Relaxed crystal structures

SrPd6Al4 (P-6m2), relaxed in r2SCAN:
{"group": "P-6m2", "cell": {"a": 7.301, "c": 3.953}, "sites": [["Sr", "1a", 0, 0, 0], ["Pd", "3j", 0.5323, 0.4677, 0], ["Pd", "3k", 0.2013, 0.7987, 0.5], ["Al", "1c", "1/3", "2/3", 0], ["Al", "3k", 0.7953, 0.2047, 0.5]]}

Ca5Al5Sn (P-6m2), relaxed in r2SCAN:
{"group": "P-6m2", "cell": {"a": 5.563, "c": 10.367}, "sites": [["Ca", "1a", 0, 0, 0], ["Ca", "2h", "1/3", "2/3", 0.3266], ["Ca", "2i", "2/3", "1/3", 0.1905], ["Al", "2g", 0, 0, 0.296], ["Al", "3k", 0.8292, 0.1708, 0.5], ["Sn", "1c", "1/3", "2/3", 0]]}

Ba2Ag5Al5 (Amm2), relaxed in r2SCAN:
{"group": "Amm2", "cell": {"a": 5.503, "b": 11.073, "c": 8.714}, "sites": [["Ba", "2a", 0, 0, 0], ["Ba", "2b", 0.5, 0, 0.3419], ["Ag", "2a", 0, 0, 0.6041], ["Ag", "4d", 0, 0.2, 0.3848], ["Ag", "4e", 0.5, 0.1917, 0.9337], ["Al", "2b", 0.5, 0, 0.7456], ["Al", "8f", 0.2502, 0.2045, 0.6573]]}

Ba2Ag5Al5 (Cmmm), relaxed in r2SCAN:
{"group": "Cmmm", "cell": {"a": 5.632, "b": 10.257, "c": 9.015}, "sites": [["Ba", "4k", 0, 0, 0.2474], ["Ag", "8n", 0, 0.3214, 0.249], ["Ag", "2c", 0.5, 0, 0.5], ["Al", "2b", 0.5, 0, 0], ["Al", "4e", 0.25, 0.25, 0], ["Al", "4f", 0.25, 0.25, 0.5]]}

BaPdAl4 (Pmma), relaxed in r2SCAN:
{"group": "Pmma", "cell": {"a": 7.872, "b": 4.168, "c": 8.038}, "sites": [["Ba", "2e", 0.25, 0, 0.4093], ["Pd", "2e", 0.25, 0, 0.8321], ["Al", "2a", 0, 0, 0], ["Al", "2f", 0.25, 0.5, 0.0592], ["Al", "4j", 0.0641, 0.5, 0.7572]]}
